Relaxed structures: P63/mmc Hf2S(0001) on Fd-3m Ti2C(111)

3 cells of Hf2S(0001) on 1 of Ti2C(111), with [01-10] along [10-1]; the film is strained by +4.5% and +4.5% in the plane and −3.1% along its normal. The learned potential PET-MAD placed the film on the substrate, for up to three pairs of terminations. DFT then relaxed up to 6 Å on each side of the interface, with the rest of the substrate held and the rest of the film rigid, and the same atoms of each slab alone.

The interface (12 C, 12 Hf, 6 S and 24 Ti atoms), relaxed in r2SCAN+rVV10:
54
Lattice="6.0895 0 0 -3.0448 5.2736 0 0 0 38.4" pbc="T T F"
Ti 1.581 0.913 7.002
Ti 4.503 0.916 7.003
Ti 3.043 3.446 7.003
Ti -0.007 3.515 7.038
C -1.523 2.637 8.163
C 1.517 2.638 8.16
C -0.001 5.273 8.16
Ti 3.041 1.761 9.341
Ti -0.001 1.838 9.373
Ti -1.458 4.359 9.375
Ti 1.454 4.357 9.372
C 0 3.516 10.633
Ti 0 0 11.945
Ti -1.45 2.679 11.886
Ti 1.45 2.679 11.886
Ti 0 5.19 11.886
C 0 1.758 13.1
C -1.522 4.395 13.1
C 1.522 4.395 13.1
Ti 1.45 0.837 14.313
Ti 4.639 0.837 14.313
Ti 0 3.516 14.254
Ti 3.045 3.599 14.313
C -3.043 5.272 15.58
Ti 1.607 4.417 16.849
Ti -0.018 1.671 16.851
Ti 3.046 1.755 16.893
Ti -1.584 4.45 16.851
C 4.539 0.845 18.052
C 1.512 0.917 18.051
C 3.087 3.502 18.051
Ti -3.043 5.27 19.204
Ti 2.967 0.085 19.264
Ti 4.532 2.522 19.265
Ti 1.638 2.659 19.264
C 3.045 1.755 20.581
Hf 4.266 0.314 21.858
Hf 1.185 1.417 21.856
Hf 3.682 3.531 21.856
Hf -0.003 3.504 24.125
Hf 3.041 1.749 24.337
Hf 3.042 5.265 24.307
S -0.996 1.781 25.932
S 1.988 3.508 25.933
S -1.001 5.228 25.932
Hf 3.041 1.746 27.62
Hf -0.004 3.504 27.62
Hf 3.041 5.262 27.62
Hf 1.011 1.743 29.998
Hf 4.056 3.5 29.998
Hf 1.011 5.258 29.998
S 5.068 1.744 31.448
S 2.023 3.502 31.448
S -1.022 5.26 31.448

The slab of Fd-3m Ti2C(111) alone (12 C and 24 Ti atoms), relaxed in r2SCAN+rVV10:
36
Lattice="6.0895 0 0 -3.0448 5.2736 0 0 0 26.88" pbc="T T F"
Ti 1.581 0.913 6.772
Ti 4.503 0.916 6.773
Ti 3.043 3.446 6.773
Ti -0.007 3.515 6.808
C -1.523 2.637 7.933
C 1.517 2.638 7.93
C -0.001 5.273 7.93
Ti -0.001 1.838 9.143
Ti 3.041 1.761 9.111
Ti -1.458 4.359 9.145
Ti 1.454 4.357 9.142
C 0 3.516 10.403
Ti 0 0 11.715
Ti -1.45 2.679 11.656
Ti 1.45 2.679 11.656
Ti 0 5.19 11.656
C 0 1.758 12.87
C -1.522 4.395 12.87
C 1.522 4.395 12.87
Ti 0 3.516 14.024
Ti 1.45 0.837 14.083
Ti 4.639 0.837 14.083
Ti 3.045 3.599 14.083
C -3.043 5.273 15.355
Ti 0.003 1.675 16.612
Ti 3.046 1.757 16.627
Ti -1.591 4.434 16.611
Ti 1.596 4.434 16.612
C 1.525 0.877 17.828
C 4.571 0.877 17.83
C 3.047 3.514 17.829
Ti -3.042 5.272 18.966
Ti 3.047 0.107 19.051
Ti 1.618 2.581 19.052
Ti 4.475 2.581 19.052
C 3.047 1.756 20.128

The strained slab of P63/mmc Hf2S(0001) alone (12 Hf and 6 S atoms), relaxed in r2SCAN+rVV10:
18
Lattice="6.0895 0 0 -3.0448 5.2736 0 0 0 23.04" pbc="T T F"
Hf 1.016 1.755 6.738
Hf 4.061 3.513 6.738
Hf 1.016 5.271 6.738
Hf 3.044 1.752 9.018
Hf -0.001 3.51 9.018
Hf 3.044 5.268 9.018
S 5.073 1.752 10.743
S 2.029 3.51 10.743
S -1.016 5.267 10.743
Hf 3.041 1.748 12.438
Hf -0.004 3.506 12.438
Hf 3.041 5.263 12.438
Hf 1.011 1.744 14.816
Hf 4.056 3.502 14.816
Hf 1.011 5.26 14.816
S 5.068 1.746 16.265
S 2.023 3.503 16.265
S -1.022 5.261 16.265

The interface (12 C, 12 Hf, 6 S and 24 Ti atoms), relaxed in r2SCAN+rVV10:
54
Lattice="6.0895 0 0 -3.0448 5.2736 0 0 0 40.32" pbc="T T F"
C 0 3.521 7.442
Ti -1.421 2.699 8.519
Ti 1.416 2.699 8.521
Ti -0.003 5.16 8.521
Ti 6.083 0.003 8.633
C -0.002 1.763 9.751
C -1.523 4.394 9.75
C 1.517 4.396 9.753
Ti -0.003 3.519 10.939
Ti 1.456 0.844 10.952
Ti 4.628 0.845 10.955
Ti 3.042 3.595 10.952
C 0 0 12.207
Ti 0 1.675 13.464
Ti 3.045 1.758 13.524
Ti -1.595 4.436 13.464
Ti 1.595 4.436 13.464
C 1.522 0.879 14.678
C 4.567 0.879 14.678
C 3.045 3.516 14.678
Ti 0 0 15.833
Ti 3.045 0.083 15.892
Ti 1.595 2.595 15.892
Ti 4.495 2.595 15.892
C 3.052 1.748 17.16
Ti 1.623 0.86 18.421
Ti 4.504 0.872 18.413
Ti 3.07 3.396 18.448
Ti 0.019 3.452 18.499
C -1.485 2.595 19.645
C 1.538 2.566 19.63
C 0.02 5.197 19.648
Ti 0.022 1.612 20.727
Ti 3.075 1.724 20.744
Ti 1.476 4.252 20.865
Ti -1.332 4.224 20.987
Hf 3.198 1.059 23.428
Hf 0.181 2.533 23.368
Hf 2.841 4.447 23.414
Hf -0.962 4.413 25.635
Hf 5.131 0.908 25.782
Hf 2.08 2.667 25.785
S 1.088 0.879 27.432
S 4.134 2.687 27.435
S 1.043 4.42 27.431
Hf 5.132 0.899 29.124
Hf 2.088 2.657 29.124
Hf -0.957 4.415 29.124
Hf 3.102 0.896 31.502
Hf 0.057 2.654 31.502
Hf 3.102 4.412 31.502
S 1.069 0.897 32.951
S 4.114 2.655 32.951
S 1.069 4.413 32.951

The slab of Fd-3m Ti2C(111) alone (12 C and 24 Ti atoms), relaxed in r2SCAN+rVV10:
36
Lattice="6.0895 0 0 -3.0448 5.2736 0 0 0 26.88" pbc="T T F"
C 0 3.521 6.773
Ti -1.421 2.699 7.851
Ti 1.416 2.699 7.852
Ti -0.003 5.16 7.852
Ti 6.083 0.003 7.964
C -0.002 1.763 9.082
C -1.523 4.394 9.081
C 1.517 4.396 9.084
Ti 1.456 0.844 10.283
Ti 4.628 0.845 10.287
Ti -0.003 3.519 10.271
Ti 3.042 3.595 10.283
C 0 0 11.539
Ti 0 1.675 12.796
Ti -1.595 4.436 12.796
Ti 1.595 4.436 12.796
Ti 3.045 1.758 12.855
C 1.522 0.879 14.009
C 4.567 0.879 14.009
C 3.045 3.516 14.009
Ti 0 0 15.164
Ti 3.045 0.083 15.223
Ti 1.595 2.595 15.223
Ti 4.495 2.595 15.223
C 3.046 1.757 16.489
Ti 1.598 0.919 17.76
Ti 4.497 0.919 17.76
Ti 3.047 3.43 17.76
Ti 0.002 3.514 17.809
C -1.518 2.636 18.976
C 1.522 2.636 18.978
C 0.003 5.269 18.976
Ti 3.05 1.755 20.1
Ti 0.001 1.865 20.166
Ti -1.427 4.339 20.163
Ti 1.43 4.34 20.166

The interface (12 C, 12 Hf, 6 S and 24 Ti atoms), relaxed in r2SCAN+rVV10:
54
Lattice="6.0895 0 0 -3.0448 5.2736 0 0 0 38.4" pbc="T T F"
C 0 3.521 6.78
Ti -1.421 2.699 7.858
Ti 1.416 2.699 7.859
Ti -0.003 5.16 7.86
Ti 6.083 0.003 7.971
C -0.002 1.763 9.089
C -1.523 4.394 9.089
C 1.517 4.396 9.091
Ti 1.456 0.844 10.29
Ti 4.628 0.845 10.294
Ti -0.003 3.519 10.278
Ti 3.042 3.595 10.29
C 0 0 11.546
Ti 0 1.675 12.803
Ti -1.595 4.436 12.803
Ti 1.595 4.436 12.803
Ti 3.045 1.758 12.862
C 1.522 0.879 14.017
C 4.567 0.879 14.017
C 3.045 3.516 14.017
Ti 0 0 15.171
Ti 3.045 0.083 15.23
Ti 1.595 2.595 15.23
Ti 4.495 2.595 15.23
C 3.045 1.758 16.494
Ti 1.59 0.918 17.757
Ti 4.498 0.917 17.758
Ti 3.044 3.436 17.757
Ti -0.002 3.515 17.817
C -1.505 2.643 18.982
C 1.507 2.65 18.981
C -0.007 5.253 18.98
Ti 3.043 1.757 20.002
Ti 0.013 1.799 20.161
Ti -1.491 4.359 20.16
Ti 1.477 4.388 20.16
S -3.043 5.273 21.939
S 0.004 3.514 21.981
S 3.051 1.758 22.311
Hf 0.978 1.75 23.715
Hf -2.011 3.557 23.718
Hf 1.045 5.241 23.716
Hf 2.038 0.006 26.026
Hf 5.07 1.759 26.026
Hf 2.034 3.507 26.027
S 0.004 0.001 27.739
S 3.049 1.759 27.739
S 0.004 3.517 27.739
Hf 2.033 0.001 29.453
Hf -1.012 1.759 29.453
Hf 2.033 3.517 29.453
Hf 1.016 1.754 31.687
Hf 4.061 3.512 31.687
Hf 1.016 5.269 31.687

The strained slab of P63/mmc Hf2S(0001) alone (12 Hf and 6 S atoms), relaxed in r2SCAN+rVV10:
18
Lattice="6.0895 0 0 -3.0448 5.2736 0 0 0 23.04" pbc="T T F"
S -0.002 0.003 6.728
S 3.043 1.76 6.728
S -0.002 3.518 6.728
Hf 4.059 0.004 8.172
Hf 1.014 1.762 8.172
Hf -2.031 3.52 8.172
Hf 2.029 0.005 10.634
Hf -1.015 1.763 10.634
Hf 2.029 3.521 10.634
S -0.002 0.003 12.316
S 3.043 1.76 12.316
S -0.002 3.518 12.316
Hf 2.027 0.002 14.029
Hf 5.072 1.76 14.029
Hf 2.027 3.518 14.029
Hf 1.01 1.755 16.264
Hf 4.055 3.513 16.264
Hf 1.01 5.271 16.264
